Relaxed structures from a DFT study of these cases:
- a 2-atom Ru cluster on graphene
- a single Ru adatom on graphene
- a 3-atom Ru cluster on graphene
- a 4-atom Ru cluster on graphene
- a 5-atom Ru cluster on graphene
- a 6-atom Ru cluster on graphene

They can include metastable forms and reference structures, such as a clean host or a free molecule. Learned potentials proposed many of the starting structures, and made any amorphous part.

A slab (C50Ru, net moment 2 μB), relaxed in r2SCAN+rVV10:
51
Lattice="12.2745 0 0 6.1372 10.63 0 0 0 18.5" pbc="T T F"
C 2.455 0.019 2.007
C 4.915 0.003 2.001
C 7.366 0.001 1.996
C 9.818 0.001 1.996
C 12.269 0.003 2.001
C 1.227 0.715 2.001
C 3.683 0.715 2.001
C 6.14 0.711 1.997
C 8.592 0.709 1.996
C 11.044 0.711 1.997
C 3.683 2.129 1.997
C 6.137 2.126 1.996
C 8.592 2.124 1.996
C 11.047 2.126 1.996
C 13.502 2.129 1.997
C 2.455 2.836 1.996
C 4.91 2.835 1.996
C 7.364 2.831 1.997
C 9.82 2.831 1.997
C 12.275 2.835 1.996
C 4.907 4.25 1.997
C 7.364 4.246 2.001
C 9.82 4.246 2.001
C 2.455 4.252 1.996
C 12.277 4.25 1.997
C 8.592 4.942 2.007
C 3.681 4.96 1.996
C 6.132 4.957 2.001
C 11.052 4.957 2.001
C 13.504 4.96 1.996
C 6.12 6.368 2.007
C 8.592 6.364 2.007
C 11.064 6.368 2.007
C 13.505 6.377 1.997
C 15.954 6.377 1.997
C 4.904 7.084 2.001
C 7.353 7.08 2.007
C 9.831 7.08 2.007
C 12.28 7.084 2.001
C 14.729 7.086 1.996
C 7.353 8.511 2.007
C 9.832 8.511 2.007
C 12.28 8.507 2.001
C 14.729 8.504 1.996
C 17.179 8.507 2.001
C 6.12 9.222 2.007
C 8.592 9.226 2.007
C 11.064 9.222 2.007
C 13.505 9.214 1.997
C 15.954 9.214 1.997
Ru 8.593 7.798 3.744

A slab (C50Ru, net moment 2 μB), relaxed in PBEsol:
51
Lattice="12.294 0 0 6.147 10.6469 0 0 0 18.5294" pbc="T T F"
C 2.459 0.021 2.009
C 4.923 0.004 2.006
C 7.378 0.001 2.005
C 9.833 0.001 2.005
C 12.289 0.004 2.005
C 1.229 0.716 2.006
C 3.689 0.716 2.006
C 6.15 0.712 2.004
C 8.606 0.71 2.005
C 11.062 0.712 2.004
C 3.689 2.133 2.004
C 6.147 2.129 2.004
C 8.606 2.127 2.004
C 11.065 2.129 2.004
C 13.523 2.133 2.005
C 2.459 2.841 2.005
C 4.918 2.839 2.004
C 7.376 2.836 2.003
C 9.836 2.836 2.004
C 12.294 2.839 2.004
C 2.459 4.259 2.004
C 4.915 4.256 2.003
C 7.376 4.252 2.004
C 9.836 4.252 2.004
C 12.297 4.256 2.004
C 8.606 4.947 2.007
C 3.687 4.968 2.004
C 6.142 4.965 2.004
C 11.07 4.965 2.005
C 13.525 4.968 2.004
C 6.129 6.378 2.007
C 8.606 6.374 1.991
C 11.083 6.378 2.008
C 13.527 6.387 2.004
C 15.979 6.387 2.004
C 4.912 7.095 2.004
C 7.364 7.091 1.991
C 9.847 7.091 1.991
C 12.3 7.095 2.005
C 14.753 7.098 2.004
C 7.364 8.524 1.991
C 9.847 8.524 1.992
C 12.3 8.52 2.005
C 14.753 8.518 2.004
C 17.206 8.52 2.005
C 6.129 9.238 2.008
C 8.606 9.241 1.992
C 11.083 9.238 2.008
C 13.527 9.229 2.004
C 15.979 9.229 2.004
Ru 8.606 7.807 3.666

A slab (C50Ru, net moment 2 μB), relaxed in rev-vdW-DF2:
51
Lattice="12.3195 0 0 6.1598 10.669 0 0 0 18.5679" pbc="T T F"
C 2.464 0.02 2.011
C 4.933 0.003 2.008
C 7.393 0.001 2.008
C 9.854 0.001 2.008
C 12.314 0.003 2.008
C 1.232 0.717 2.008
C 3.696 0.717 2.008
C 6.162 0.713 2.008
C 8.624 0.711 2.009
C 11.085 0.713 2.008
C 3.696 2.137 2.008
C 6.16 2.134 2.008
C 8.624 2.132 2.008
C 11.087 2.134 2.008
C 13.551 2.137 2.008
C 2.464 2.847 2.008
C 4.928 2.845 2.008
C 7.391 2.842 2.008
C 9.856 2.842 2.008
C 12.32 2.845 2.008
C 2.464 4.268 2.009
C 4.925 4.266 2.008
C 7.391 4.262 2.008
C 9.856 4.262 2.008
C 12.322 4.266 2.008
C 3.694 4.978 2.008
C 6.155 4.976 2.008
C 8.624 4.96 2.011
C 11.092 4.976 2.008
C 13.553 4.978 2.008
C 6.143 6.392 2.011
C 8.624 6.388 2
C 11.104 6.392 2.01
C 13.554 6.4 2.008
C 16.012 6.4 2.008
C 4.922 7.11 2.008
C 7.38 7.106 2
C 9.867 7.106 1.999
C 12.325 7.11 2.008
C 14.783 7.112 2.008
C 7.38 8.542 2
C 9.867 8.542 1.999
C 12.325 8.538 2.008
C 14.783 8.535 2.008
C 17.242 8.538 2.008
C 13.555 9.248 2.008
C 16.012 9.248 2.008
C 6.143 9.256 2.011
C 8.624 9.26 1.999
C 11.104 9.256 2.011
Ru 8.624 7.824 3.725

A slab (C50Ru2, net moment 2 μB), relaxed in r2SCAN+rVV10:
52
Lattice="12.2745 0 0 6.1372 10.63 0 0 0 18.5" pbc="T T F"
C 2.458 0.001 2.01
C 4.91 0 2.014
C 7.363 0 2.002
C 9.815 0.002 1.989
C 12.272 0.016 1.992
C 1.226 0.714 2.004
C 3.684 0.711 2.015
C 6.137 0.708 2.009
C 8.59 0.71 1.996
C 11.048 0.713 1.992
C 3.681 2.126 2.015
C 6.137 2.124 2.008
C 8.592 2.125 2
C 11.046 2.129 1.999
C 13.501 2.128 2.008
C 2.455 2.835 2.014
C 4.91 2.832 2.012
C 7.365 2.832 2.002
C 9.82 2.835 2
C 12.274 2.837 2.005
C 4.91 4.247 2.008
C 7.363 4.247 1.996
C 2.453 4.251 2.012
C 9.823 4.25 2
C 12.276 4.252 2.007
C 6.138 4.941 2
C 3.679 4.96 2.008
C 8.598 4.959 1.994
C 11.049 4.96 2.004
C 13.502 4.961 2.011
C 6.137 6.367 1.977
C 8.611 6.366 1.992
C 11.049 6.377 2.006
C 13.5 6.378 2.009
C 15.944 6.371 2.001
C 4.901 7.084 1.972
C 7.375 7.079 1.973
C 9.824 7.083 2.001
C 12.276 7.087 2.01
C 14.727 7.085 2.003
C 7.372 8.509 1.985
C 9.821 8.507 2.007
C 12.274 8.504 2.01
C 14.725 8.507 1.996
C 17.175 8.51 1.957
C 6.134 9.223 1.967
C 8.608 9.223 2.008
C 11.049 9.214 2.012
C 13.5 9.214 2.002
C 15.944 9.221 1.984
Ru 6.264 7.737 3.763
Ru 6.996 7.366 5.754

A slab (C50Ru2, net moment 4 μB), relaxed in r2SCAN+rVV10:
52
Lattice="12.2745 0 0 6.1372 10.63 0 0 0 18.5" pbc="T T F"
C 7.366 -0.001 1.942
C 8.591 0.71 1.942
C 8.591 2.126 1.94
C 9.819 2.835 1.939
C 9.819 4.253 1.94
C 11.046 4.961 1.942
C 11.048 6.378 1.942
C 12.275 7.086 1.94
C 12.275 8.504 1.939
C 13.503 9.213 1.94
C 2.456 -0.001 1.999
C 9.818 0.006 1.961
C 12.274 0.004 2
C 1.227 0.709 1.999
C 3.683 0.705 2
C 6.139 0.702 1.961
C 11.045 0.712 1.972
C 3.686 2.119 2.041
C 6.14 2.119 1.991
C 11.043 2.128 1.956
C 13.498 2.125 2
C 2.447 2.834 2.041
C 7.368 2.829 1.963
C 12.271 2.835 1.973
C 7.373 4.247 1.98
C 12.268 4.25 1.961
C 8.599 4.961 1.962
C 13.494 4.959 1.991
C 8.6 6.379 1.99
C 13.495 6.378 1.963
C 9.826 7.089 1.961
C 14.721 7.091 1.98
C 7.372 8.505 2.039
C 9.823 8.504 1.972
C 14.726 8.51 1.962
C 6.134 9.22 2.039
C 8.596 9.214 2
C 11.051 9.211 1.955
C 15.954 9.22 1.99
C 11.049 10.627 1.973
C 4.913 2.812 2.058
C 14.708 4.244 2.058
C 6.161 4.947 2.061
C 15.933 6.392 2.061
C 7.386 7.095 2.057
C 17.181 8.527 2.057
C 4.924 4.242 2.168
C 3.666 4.968 2.168
C 6.153 6.371 2.167
C 4.895 7.097 2.167
Ru 4.374 4.742 4.234
Ru 5.447 6.598 4.232

A slab (C50Ru2, net moment 2 μB), relaxed in r2SCAN+rVV10:
52
Lattice="12.2745 0 0 6.1372 10.63 0 0 0 18.5" pbc="T T F"
C 2.466 0.003 1.977
C 4.913 0.002 1.999
C 7.365 0 2.005
C 9.816 0.003 1.997
C 12.264 0.007 1.979
C 1.228 0.72 1.984
C 3.696 0.716 1.999
C 6.14 0.71 2.005
C 8.59 0.71 2.002
C 11.028 0.72 1.991
C 3.687 2.127 2.006
C 6.139 2.126 2.008
C 8.591 2.127 2.003
C 11.042 2.128 1.994
C 13.503 2.146 2.001
C 2.454 2.839 2.007
C 4.912 2.836 2.01
C 7.364 2.835 2.007
C 9.817 2.836 2
C 12.276 2.839 1.999
C 4.91 4.252 2.012
C 7.365 4.25 2.006
C 9.819 4.252 2.001
C 12.274 4.255 2.004
C 14.73 4.255 2.01
C 3.682 4.961 2.012
C 6.137 4.959 2.008
C 8.592 4.958 2.002
C 11.047 4.961 2.002
C 13.502 4.962 2.009
C 6.139 6.374 2.004
C 8.592 6.373 1.996
C 11.049 6.377 2
C 13.501 6.378 2.009
C 15.954 6.376 2.011
C 4.905 7.085 2.008
C 7.366 7.07 1.996
C 9.823 7.085 1.993
C 12.275 7.086 2.004
C 14.728 7.086 2.011
C 7.368 8.493 1.975
C 9.833 8.496 1.987
C 12.277 8.503 2.002
C 14.727 8.503 2.007
C 17.167 8.493 2.005
C 6.129 9.206 1.989
C 8.602 9.207 1.964
C 11.05 9.21 1.995
C 13.502 9.212 2.006
C 15.954 9.209 2.002
Ru 7.221 9.977 3.771
Ru 6.399 10.3 5.735

A slab (C50Ru2, net moment 2 μB), relaxed in r2SCAN+rVV10:
52
Lattice="12.2745 0 0 6.1372 10.63 0 0 0 18.5" pbc="T T F"
C 0.011 0.003 1.982
C 2.459 0.002 2.003
C 4.91 0 2.006
C 7.361 0.003 2
C 9.808 0.004 1.986
C 1.243 0.717 2
C 3.685 0.71 2.006
C 6.134 0.71 2.004
C 8.573 0.719 1.997
C 11.049 0.72 1.986
C 1.232 2.127 2.001
C 3.684 2.127 2.007
C 6.136 2.127 2.005
C 8.587 2.127 1.997
C 11.048 2.147 1.996
C 2.457 2.836 2.005
C 4.91 2.835 2.007
C 7.363 2.836 2.002
C 9.821 2.839 1.997
C 12.274 2.84 2
C 2.455 4.252 2.006
C 4.91 4.251 2.005
C 7.364 4.252 2.004
C 9.819 4.255 2.002
C 12.275 4.255 2.004
C 3.682 4.958 2.005
C 6.137 4.958 2.003
C 8.592 4.961 2.003
C 11.047 4.962 2.005
C 13.502 4.961 2.006
C 3.683 6.374 2.001
C 6.137 6.374 1.999
C 8.594 6.377 2.003
C 11.047 6.378 2.007
C 13.499 6.376 2.006
C 4.91 7.072 1.996
C 7.368 7.085 1.999
C 9.821 7.086 2.005
C 12.273 7.086 2.007
C 14.726 7.084 2.003
C 4.911 8.493 1.976
C 7.377 8.496 1.996
C 9.822 8.503 2.005
C 12.273 8.503 2.005
C 14.715 8.494 2
C 6.146 9.206 1.975
C 8.595 9.21 2.001
C 11.047 9.212 2.006
C 13.499 9.209 2.001
C 15.949 9.205 1.982
Ru 17.092 10.079 3.78
Ru 10.473 0.27 5.709

A slab (C50Ru2, net moment 3.9 μB), relaxed in PBEsol:
52
Lattice="12.294 0 0 6.147 10.6469 0 0 0 18.5294" pbc="T T F"
C 7.377 0 1.942
C 8.605 0.71 1.942
C 8.606 2.129 1.938
C 9.837 2.839 1.937
C 9.836 4.259 1.938
C 11.064 4.969 1.942
C 11.065 6.388 1.942
C 12.293 7.098 1.938
C 12.293 8.518 1.937
C 13.523 9.228 1.938
C 2.459 0 2.005
C 9.834 0.006 1.964
C 12.294 0.003 2.005
C 1.229 0.71 2.005
C 3.689 0.707 2.005
C 6.148 0.703 1.964
C 11.064 0.712 1.975
C 3.691 2.123 2.048
C 6.151 2.122 1.995
C 11.062 2.131 1.956
C 13.521 2.128 2.005
C 2.452 2.839 2.048
C 7.381 2.832 1.962
C 12.292 2.839 1.975
C 7.386 4.253 1.978
C 12.288 4.257 1.964
C 8.614 4.969 1.962
C 13.515 4.968 1.995
C 8.614 6.389 1.995
C 13.515 6.388 1.962
C 9.841 7.1 1.964
C 14.743 7.104 1.978
C 7.383 8.518 2.048
C 9.838 8.518 1.975
C 14.748 8.525 1.962
C 6.144 9.233 2.048
C 8.608 9.229 2.005
C 11.067 9.226 1.956
C 15.979 9.235 1.995
C 11.066 10.645 1.975
C 4.923 2.817 2.069
C 14.731 4.252 2.069
C 6.173 4.953 2.063
C 15.956 6.403 2.063
C 7.398 7.105 2.069
C 17.207 8.539 2.069
C 4.933 4.249 2.175
C 3.673 4.977 2.175
C 6.163 6.379 2.174
C 4.902 7.107 2.175
Ru 4.378 4.744 4.203
Ru 5.456 6.611 4.202

A slab (C50Ru2, net moment 3.9 μB), relaxed in rev-vdW-DF2:
52
Lattice="12.3195 0 0 6.1598 10.669 0 0 0 18.5679" pbc="T T F"
C 7.393 -0.001 1.949
C 8.623 0.712 1.949
C 8.623 2.134 1.946
C 9.856 2.845 1.945
C 9.855 4.269 1.946
C 11.087 4.979 1.949
C 11.088 6.401 1.949
C 12.32 7.112 1.946
C 12.319 8.535 1.945
C 13.552 9.247 1.946
C 2.464 0 2.007
C 9.854 0.006 1.969
C 12.319 0.003 2.008
C 1.231 0.712 2.007
C 3.696 0.708 2.008
C 6.161 0.705 1.969
C 11.086 0.714 1.98
C 3.699 2.128 2.048
C 6.163 2.127 1.998
C 11.084 2.136 1.963
C 13.549 2.133 2.008
C 2.457 2.845 2.048
C 7.395 2.839 1.967
C 12.317 2.845 1.981
C 7.4 4.263 1.981
C 12.313 4.266 1.969
C 8.631 4.979 1.967
C 13.544 4.978 1.998
C 8.631 6.403 1.998
C 13.544 6.401 1.967
C 9.862 7.115 1.969
C 14.776 7.117 1.981
C 7.399 8.536 2.048
C 9.858 8.535 1.98
C 14.78 8.542 1.967
C 8.627 9.248 2.008
C 11.091 9.245 1.963
C 6.157 9.252 2.048
C 16.012 9.254 1.998
C 11.089 10.667 1.981
C 4.932 2.823 2.069
C 14.763 4.261 2.069
C 6.184 4.965 2.063
C 15.991 6.416 2.062
C 7.412 7.12 2.068
C 17.243 8.556 2.068
C 4.943 4.258 2.18
C 3.681 4.988 2.18
C 6.176 6.393 2.179
C 4.913 7.122 2.179
Ru 4.385 4.751 4.248
Ru 5.47 6.629 4.246

A slab (C50Ru2, net moment 2.1 μB), relaxed in PBEsol:
52
Lattice="12.294 0 0 6.147 10.6469 0 0 0 18.5294" pbc="T T F"
C 0.011 0.003 1.988
C 2.463 0.002 2.004
C 4.917 0.001 2.003
C 7.373 0.004 2.003
C 9.824 0.004 1.998
C 1.246 0.718 2.003
C 3.691 0.711 2.003
C 6.144 0.711 2.004
C 8.587 0.721 2.007
C 11.067 0.722 1.998
C 1.233 2.131 2.002
C 3.689 2.13 2.004
C 6.145 2.13 2.006
C 8.601 2.131 2.006
C 11.065 2.151 2.007
C 2.46 2.84 2.002
C 4.917 2.839 2.006
C 7.374 2.841 2.007
C 9.836 2.845 2.006
C 12.293 2.844 2.003
C 2.459 4.258 2.003
C 4.917 4.257 2.006
C 7.376 4.259 2.008
C 9.835 4.262 2.007
C 12.295 4.262 2.004
C 3.687 4.966 2.004
C 6.147 4.966 2.007
C 8.606 4.969 2.008
C 11.065 4.97 2.006
C 13.523 4.969 2.003
C 3.689 6.383 2.003
C 6.147 6.384 2.007
C 8.608 6.387 2.007
C 11.065 6.389 2.006
C 13.521 6.386 2.003
C 4.918 7.081 2.005
C 7.38 7.096 2.007
C 9.837 7.098 2.006
C 12.293 7.098 2.004
C 14.749 7.096 2.003
C 4.918 8.506 1.99
C 7.391 8.509 2.006
C 9.838 8.517 2.004
C 12.292 8.517 2.002
C 14.737 8.508 2.003
C 6.157 9.221 1.99
C 8.61 9.225 2.004
C 11.065 9.227 2.004
C 13.52 9.225 2.001
C 15.974 9.219 1.988
Ru 17.142 10.055 3.755
Ru 16.796 10.64 5.773

A slab (C50Ru2, net moment 2 μB), relaxed in rev-vdW-DF2:
52
Lattice="12.3195 0 0 6.1598 10.669 0 0 0 18.5679" pbc="T T F"
C 0.011 0.003 1.982
C 2.468 0.002 2.008
C 4.928 0 2.013
C 7.388 0.003 2.005
C 9.844 0.004 1.989
C 1.247 0.719 2.002
C 3.699 0.712 2.013
C 6.157 0.713 2.011
C 8.605 0.721 2.004
C 11.09 0.723 1.989
C 1.236 2.135 2.006
C 3.697 2.134 2.014
C 6.158 2.135 2.014
C 8.619 2.135 2.006
C 11.088 2.155 2.004
C 2.466 2.846 2.012
C 4.927 2.845 2.016
C 7.389 2.847 2.012
C 9.857 2.85 2.006
C 12.319 2.85 2.007
C 2.464 4.268 2.014
C 4.928 4.266 2.015
C 7.391 4.268 2.015
C 9.855 4.27 2.013
C 12.32 4.271 2.012
C 3.696 4.977 2.014
C 6.16 4.976 2.014
C 8.624 4.979 2.015
C 11.088 4.98 2.015
C 13.552 4.979 2.014
C 3.696 6.397 2.008
C 6.16 6.397 2.009
C 8.626 6.4 2.014
C 11.087 6.402 2.016
C 13.549 6.4 2.013
C 4.928 7.099 2.003
C 7.395 7.111 2.009
C 9.857 7.112 2.015
C 12.318 7.112 2.014
C 14.78 7.11 2.008
C 4.929 8.525 1.981
C 7.404 8.528 2.003
C 9.858 8.534 2.013
C 12.318 8.534 2.011
C 14.769 8.525 2.002
C 6.168 9.241 1.982
C 8.627 9.244 2.008
C 11.087 9.246 2.014
C 13.548 9.243 2.005
C 16.007 9.238 1.982
Ru 17.144 10.131 3.801
Ru 10.507 0.262 5.725

A slab (C50Ru3, net moment 2 μB), relaxed in r2SCAN+rVV10:
53
Lattice="12.2745 0 0 6.1372 10.63 0 0 0 18.5" pbc="T T F"
C 3.682 6.347 1.808
C 15.957 9.243 1.808
C 9.819 0.012 1.874
C 8.59 0.72 1.935
C 11.049 0.72 1.933
C 2.453 4.241 1.933
C 4.912 4.24 1.935
C 3.684 4.949 1.874
C 4.904 7.075 1.855
C 14.735 7.074 1.853
C 14.735 8.515 1.855
C 17.178 8.516 1.852
C 7.363 0.018 1.989
C 12.274 0.017 1.986
C 1.228 0.713 2.034
C 6.137 0.713 2.035
C 1.227 2.126 2.012
C 3.681 2.121 2.006
C 6.137 2.126 2.012
C 8.592 2.13 1.985
C 11.046 2.131 1.985
C 2.456 2.83 1.985
C 4.91 2.83 1.986
C 7.365 2.834 2.012
C 9.82 2.84 2.005
C 12.275 2.835 2.012
C 7.365 4.247 2.035
C 12.273 4.248 2.034
C 6.139 4.943 1.989
C 13.502 4.943 1.986
C 6.14 6.363 1.986
C 13.499 6.363 1.98
C 6.14 9.228 1.979
C 13.5 9.228 1.986
C 2.455 0.001 2.078
C 4.908 0.001 2.078
C 3.683 0.709 2.062
C 9.819 4.252 2.062
C 8.594 4.961 2.078
C 11.046 4.96 2.078
C 8.597 6.373 2.117
C 11.042 6.373 2.118
C 7.37 7.083 2.068
C 9.82 7.085 2.143
C 12.271 7.083 2.068
C 7.368 8.508 2.068
C 9.819 8.507 2.143
C 12.27 8.508 2.068
C 8.597 9.218 2.118
C 11.043 9.218 2.117
Ru 5.549 7.795 3.771
Ru 14.091 7.796 3.772
Ru 15.957 7.797 4.948

A slab (C50Ru3, net moment 3 μB), relaxed in r2SCAN+rVV10:
53
Lattice="12.2745 0 0 6.1372 10.63 0 0 0 18.5" pbc="T T F"
C 7.35 0.007 1.823
C 12.254 8.479 1.847
C 13.485 9.206 1.83
C 4.899 0.007 1.919
C 6.119 0.732 1.852
C 6.131 2.15 1.911
C 7.361 2.848 1.948
C 12.266 7.064 1.91
C 11.035 9.204 1.91
C 2.455 0.001 2.025
C 1.231 0.71 2.049
C 3.671 0.717 1.984
C 1.231 2.127 2.028
C 3.68 2.129 1.98
C 8.594 2.147 2.011
C 2.455 2.836 2.005
C 4.908 2.843 1.957
C 9.822 2.841 2.037
C 12.279 2.836 2.026
C 2.457 4.25 2.003
C 4.912 4.256 1.992
C 7.365 4.258 1.977
C 9.821 4.256 2.007
C 12.275 4.25 1.994
C 3.683 4.959 2.015
C 6.137 4.962 1.994
C 8.592 4.963 1.995
C 11.047 4.955 1.989
C 13.502 4.954 1.984
C 6.141 6.377 2.029
C 8.591 6.377 2
C 11.045 6.37 1.954
C 13.5 6.366 1.961
C 7.367 7.086 2.028
C 9.816 7.083 1.975
C 14.727 7.064 2.032
C 7.369 8.502 2.05
C 9.809 8.495 1.978
C 8.591 9.211 2.023
C 0.008 0.002 2.084
C 9.836 0.015 2.142
C 8.595 0.72 2.054
C 11.069 0.719 2.093
C 11.058 2.131 2.053
C 3.685 6.37 2.05
C 4.919 7.081 2.065
C 4.933 8.494 2.107
C 14.727 8.494 2.074
C 6.144 9.21 2.088
C 15.971 9.2 2.163
Ru 12.75 9.935 3.597
Ru 8.823 0.425 4.198
Ru 14.996 8.814 4.184

A slab (C50Ru3, net moment 4 μB), relaxed in r2SCAN+rVV10:
53
Lattice="12.2745 0 0 6.1372 10.63 0 0 0 18.5" pbc="T T F"
C 4.895 2.828 1.839
C 4.895 4.259 1.842
C 3.676 0.685 1.918
C 3.664 2.102 1.859
C 2.441 2.828 1.911
C 14.715 4.259 1.909
C 3.664 4.985 1.857
C 15.95 6.401 1.92
C 1.224 0.705 1.979
C 6.139 0.689 2.022
C 11.05 0.707 2.027
C 11.05 2.124 2.045
C 13.49 2.118 1.978
C 12.273 2.833 2.018
C 12.272 4.253 2.018
C 11.05 4.963 2.044
C 13.49 4.969 1.978
C 6.138 6.399 2.027
C 11.05 6.379 2.025
C 13.498 6.382 1.979
C 4.908 7.098 1.961
C 7.37 7.094 2.04
C 9.824 7.089 2.024
C 12.274 7.089 2.003
C 14.727 7.095 1.961
C 7.366 8.506 2.01
C 9.82 8.503 1.992
C 12.276 8.503 1.998
C 14.73 8.508 1.991
C 17.185 8.509 1.984
C 6.139 9.213 2.001
C 8.593 9.209 1.99
C 11.048 9.208 1.98
C 13.504 9.211 2.008
C 15.958 9.214 1.994
C 6.137 10.628 2.005
C 8.589 10.621 1.96
C 11.044 10.618 1.957
C 13.507 10.624 2.036
C 15.961 10.627 2.025
C 8.602 0.703 2.052
C 6.139 2.115 2.069
C 8.61 2.117 2.092
C 7.381 2.823 2.141
C 9.827 2.833 2.079
C 7.381 4.264 2.149
C 9.826 4.254 2.078
C 6.138 4.971 2.082
C 8.612 4.971 2.094
C 8.602 6.384 2.052
Ru 4.101 3.545 3.596
Ru 6.334 2.423 4.221
Ru 6.345 4.675 4.222

A slab (C50Ru3, net moment 2 μB), relaxed in r2SCAN+rVV10:
53
Lattice="12.2745 0 0 6.1372 10.63 0 0 0 18.5" pbc="T T F"
C 12.275 2.864 1.818
C 6.137 10.601 1.817
C 1.222 0.697 1.865
C 11.053 0.697 1.865
C 11.053 2.138 1.865
C 13.496 2.138 1.865
C 12.274 4.264 1.88
C 11.045 4.971 1.937
C 13.504 4.972 1.937
C 4.908 8.493 1.937
C 7.366 8.493 1.936
C 6.137 9.201 1.879
C 2.458 2.85 1.987
C 9.816 2.85 1.987
C 9.819 4.269 1.988
C 14.73 4.269 1.989
C 3.683 4.965 2.032
C 8.592 4.965 2.032
C 3.683 6.379 2.01
C 6.137 6.374 2.004
C 8.592 6.379 2.01
C 11.048 6.383 1.985
C 13.501 6.383 1.985
C 4.911 7.082 1.985
C 7.364 7.082 1.985
C 9.82 7.086 2.01
C 12.274 7.091 2.004
C 14.729 7.086 2.01
C 9.82 8.5 2.032
C 14.729 8.5 2.032
C 8.593 9.195 1.988
C 15.956 9.195 1.988
C 8.596 10.615 1.986
C 15.953 10.615 1.987
C 3.688 0.705 2.065
C 6.137 0.706 2.134
C 8.587 0.705 2.066
C 3.688 2.13 2.066
C 6.137 2.128 2.134
C 8.587 2.13 2.066
C 4.915 2.84 2.11
C 7.36 2.84 2.11
C 4.911 4.253 2.073
C 7.364 4.253 2.073
C 6.137 4.961 2.058
C 12.274 8.504 2.058
C 11.048 9.211 2.073
C 13.501 9.211 2.073
C 11.052 10.625 2.11
C 13.497 10.625 2.11
Ru 1.864 1.416 3.791
Ru 10.411 1.416 3.792
Ru 12.275 1.414 4.96

A slab (C50Ru3, net moment 2 μB), relaxed in r2SCAN+rVV10:
53
Lattice="12.2745 0 0 6.1372 10.63 0 0 0 18.5" pbc="T T F"
C 14.741 8.497 1.91
C 13.491 9.219 1.91
C 0.004 0.004 2.007
C 2.452 0.003 2.045
C 4.901 0.005 2.015
C 7.368 0.017 1.952
C 9.826 0.026 1.951
C 1.226 0.711 2.028
C 3.671 0.715 2.049
C 6.13 0.726 1.989
C 8.612 0.727 1.951
C 11.052 0.717 1.98
C 3.679 2.127 2.044
C 6.136 2.14 2.02
C 8.597 2.134 1.98
C 11.049 2.131 1.989
C 13.501 2.127 2.02
C 2.452 2.834 2.027
C 4.909 2.837 2.042
C 7.366 2.84 2.006
C 9.823 2.839 1.989
C 12.275 2.835 2.002
C 2.454 4.246 2.006
C 4.911 4.25 2.042
C 12.271 4.248 1.989
C 7.367 4.252 2.028
C 9.819 4.252 2.002
C 3.684 4.946 2.02
C 6.141 4.96 2.044
C 8.594 4.96 2.02
C 11.045 4.956 1.989
C 13.497 4.952 1.98
C 3.69 6.36 1.989
C 6.149 6.372 2.049
C 8.593 6.375 2.028
C 11.042 6.37 1.98
C 13.482 6.359 1.951
C 4.919 7.082 2.015
C 7.367 7.084 2.045
C 9.815 7.083 2.007
C 12.268 7.06 1.951
C 14.726 7.069 1.952
C 4.929 8.506 1.989
C 7.367 8.504 2.042
C 9.806 8.498 2.021
C 12.261 8.492 1.952
C 6.151 9.219 2.021
C 8.589 9.213 2.042
C 11.028 9.21 1.989
C 15.97 9.224 1.952
Ru 15.578 8.014 3.743
Ru 12.654 9.703 3.743
Ru 14.116 8.858 5.217

A slab (C50Ru3, net moment 2 μB), relaxed in PBEsol:
53
Lattice="12.294 0 0 6.147 10.6469 0 0 0 18.5294" pbc="T T F"
C 1.223 0.697 1.84
C 11.071 0.697 1.84
C 11.071 2.142 1.84
C 13.517 2.142 1.84
C 12.294 2.87 1.786
C 6.147 10.617 1.786
C 12.294 4.272 1.865
C 11.063 4.981 1.931
C 13.525 4.981 1.931
C 4.916 8.505 1.93
C 7.377 8.505 1.93
C 6.147 9.214 1.864
C 2.46 2.854 1.993
C 9.834 2.854 1.993
C 9.836 4.277 1.992
C 14.752 4.277 1.992
C 3.688 4.972 2.04
C 8.606 4.972 2.04
C 3.688 6.389 2.013
C 6.147 6.383 2.005
C 8.606 6.389 2.013
C 11.066 6.394 1.984
C 13.523 6.394 1.984
C 4.918 7.092 1.984
C 7.375 7.092 1.984
C 9.835 7.098 2.013
C 12.294 7.104 2.006
C 14.753 7.098 2.013
C 9.835 8.514 2.039
C 14.753 8.514 2.04
C 8.605 9.209 1.991
C 15.983 9.209 1.991
C 8.607 10.632 1.993
C 15.981 10.632 1.993
C 3.692 0.706 2.085
C 8.602 0.706 2.085
C 3.692 2.133 2.085
C 8.602 2.133 2.085
C 4.922 2.844 2.133
C 7.372 2.844 2.133
C 4.918 4.26 2.088
C 7.376 4.26 2.088
C 6.147 4.968 2.069
C 12.294 8.518 2.069
C 11.065 9.226 2.088
C 13.523 9.226 2.088
C 11.069 10.642 2.133
C 13.519 10.642 2.133
C 6.147 0.708 2.16
C 6.147 2.132 2.16
Ru 1.845 1.419 3.761
Ru 10.449 1.419 3.762
Ru 12.294 1.415 4.907

A slab (C50Ru3, net moment 2 μB), relaxed in rev-vdW-DF2:
53
Lattice="12.3195 0 0 6.1598 10.669 0 0 0 18.5679" pbc="T T F"
C 12.319 2.873 1.819
C 6.16 10.642 1.818
C 1.225 0.7 1.876
C 11.094 0.7 1.876
C 11.094 2.146 1.876
C 13.545 2.146 1.876
C 12.319 4.28 1.887
C 11.086 4.99 1.945
C 13.553 4.99 1.945
C 4.927 8.525 1.945
C 7.393 8.525 1.945
C 6.16 9.235 1.886
C 2.467 2.859 1.998
C 9.852 2.859 1.998
C 9.855 4.284 1.997
C 14.784 4.284 1.997
C 3.696 4.983 2.039
C 8.623 4.983 2.04
C 3.696 6.402 2.018
C 6.16 6.397 2.012
C 8.623 6.402 2.018
C 11.088 6.406 1.993
C 13.551 6.406 1.993
C 4.929 7.108 1.993
C 7.391 7.108 1.993
C 9.856 7.112 2.018
C 12.32 7.117 2.012
C 14.783 7.112 2.018
C 9.856 8.532 2.039
C 14.783 8.532 2.039
C 8.624 9.23 1.996
C 16.015 9.23 1.996
C 8.627 10.655 1.998
C 16.012 10.655 1.998
C 3.701 0.708 2.072
C 6.16 0.709 2.137
C 8.619 0.708 2.072
C 3.701 2.137 2.072
C 6.16 2.136 2.137
C 8.619 2.137 2.072
C 4.933 2.85 2.115
C 7.387 2.85 2.115
C 4.929 4.269 2.079
C 7.391 4.269 2.08
C 6.16 4.979 2.065
C 12.319 8.536 2.065
C 11.088 9.245 2.079
C 13.551 9.245 2.079
C 11.092 10.665 2.114
C 13.547 10.665 2.114
Ru 1.851 1.421 3.84
Ru 10.469 1.421 3.84
Ru 12.32 1.419 4.986
